Relaxed surfaces of NiCu2Pd3In2 (C2/m)

Miller indices refer to the conventional cell with roughly a = 7.7 Å, b = 7.9 Å, c = 5.5 Å, beta = 134.6°. A slab's termination, or an adsorbate's site, needn't be the most stable one. Unless it was free, the lattice is the bulk crystal's, which may come from another functional.

A (11-1) slab (4 Cu, 4 In, 2 Ni and 6 Pd atoms), relaxed in RPBE with the first 8 atoms held:
16
Lattice="5.5649 0 0 2.7632 4.9095 0 0 0 21.243" pbc="T T F"
In 1.297 0.732 5.732
Pd 4.063 0.723 5.969
Cu 2.771 3.125 6.013
Ni 5.484 3.169 6.07
Cu 2.763 1.6 8.221
Pd 5.546 1.6 8.221
Pd 4.145 4.054 8.221
In 6.927 4.054 8.221
Ni 0.008 0.013 10.506
Cu 2.741 0.033 10.489
Pd 1.383 2.447 10.524
In 4.162 2.482 10.491
Pd 4.177 0.86 12.671
Cu 5.613 3.407 12.703
Pd 2.826 3.387 12.758
In 1.399 0.911 12.979

A (11-1) slab with CO added as an adsorbate (1 C, 4 Cu, 4 In, 2 Ni, 1 O and 6 Pd atoms), relaxed in RPBE with the first 8 atoms held:
18
Lattice="5.5649 0 0 2.7632 4.9095 0 0 0 21.243" pbc="T T F"
In 1.401 0.893 5.768
Pd 4.18 0.84 6.038
Pd 2.825 3.367 5.968
Cu 5.616 3.385 6.016
Ni 0 0 8.221
Cu 2.782 0 8.221
Pd 1.382 2.455 8.221
In 4.164 2.455 8.221
Cu 2.75 1.562 10.487
Pd 5.55 1.601 10.529
In 6.946 4.044 10.486
Pd 4.174 4.054 10.508
Cu 2.81 3.072 12.658
Pd 4.047 0.685 12.756
Ni 5.472 3.129 12.847
In 1.277 0.704 12.896
C 5.845 3.384 14.552
O 6.046 3.502 15.692
